Relaxed crystal structures

KBaCeBiO6 (F-43m), relaxed in r2SCAN:
{"group": "F-43m", "cell": {"a": 8.623}, "sites": [["K", "4a", 0, 0, 0], ["Ba", "4b", 0.5, 0.5, 0.5], ["Ce", "4c", 0.25, 0.25, 0.25], ["Bi", "4d", 0.75, 0.75, 0.75], ["O", "24g", 0.5066, 0.25, 0.25]]}

KBaBiHfO6 (F-43m), relaxed in r2SCAN:
{"group": "F-43m", "cell": {"a": 8.334}, "sites": [["K", "4a", 0, 0, 0], ["Ba", "4b", 0.5, 0.5, 0.5], ["Hf", "4c", 0.25, 0.25, 0.25], ["Bi", "4d", 0.75, 0.75, 0.75], ["O", "24g", 0.4987, 0.25, 0.25]]}

BaSrBiScO6 (F-43m), relaxed in r2SCAN:
{"group": "F-43m", "cell": {"a": 8.316}, "sites": [["Sr", "4a", 0, 0, 0], ["Ba", "4b", 0.5, 0.5, 0.5], ["Sc", "4c", 0.25, 0.25, 0.25], ["Bi", "4d", 0.75, 0.75, 0.75], ["O", "24g", 0.5, 0.25, 0.25]]}

BaBiScHfO6 (F-43m), relaxed in r2SCAN:
{"group": "F-43m", "cell": {"a": 8.239}, "sites": [["Bi", "4a", 0, 0, 0], ["Ba", "4b", 0.5, 0.5, 0.5], ["Sc", "4c", 0.25, 0.25, 0.25], ["Hf", "4d", 0.75, 0.75, 0.75], ["O", "24g", 0.5006, 0.25, 0.25]]}

BaSrBiTaO6 (F-43m), relaxed in r2SCAN:
{"group": "F-43m", "cell": {"a": 8.557}, "sites": [["Sr", "4a", 0, 0, 0], ["Ba", "4b", 0.5, 0.5, 0.5], ["Ta", "4c", 0.25, 0.25, 0.25], ["Bi", "4d", 0.75, 0.75, 0.75], ["O", "24g", 0.4814, 0.25, 0.25]]}

KLaBiScO6 (F-43m), relaxed in r2SCAN:
{"group": "F-43m", "cell": {"a": 8.221}, "sites": [["K", "4a", 0, 0, 0], ["La", "4b", 0.5, 0.5, 0.5], ["Sc", "4c", 0.25, 0.25, 0.25], ["Bi", "4d", 0.75, 0.75, 0.75], ["O", "24g", 0.4997, 0.25, 0.25]]}

BaCaBiScO6 (F-43m), relaxed in r2SCAN:
{"group": "F-43m", "cell": {"a": 8.275}, "sites": [["Ca", "4a", 0, 0, 0], ["Ba", "4b", 0.5, 0.5, 0.5], ["Sc", "4c", 0.25, 0.25, 0.25], ["Bi", "4d", 0.75, 0.75, 0.75], ["O", "24g", 0.4999, 0.25, 0.25]]}

RbBaBiHfO6 (F-43m), relaxed in r2SCAN:
{"group": "F-43m", "cell": {"a": 8.374}, "sites": [["Rb", "4a", 0, 0, 0], ["Ba", "4b", 0.5, 0.5, 0.5], ["Hf", "4c", 0.25, 0.25, 0.25], ["Bi", "4d", 0.75, 0.75, 0.75], ["O", "24g", 0.4985, 0.25, 0.25]]}
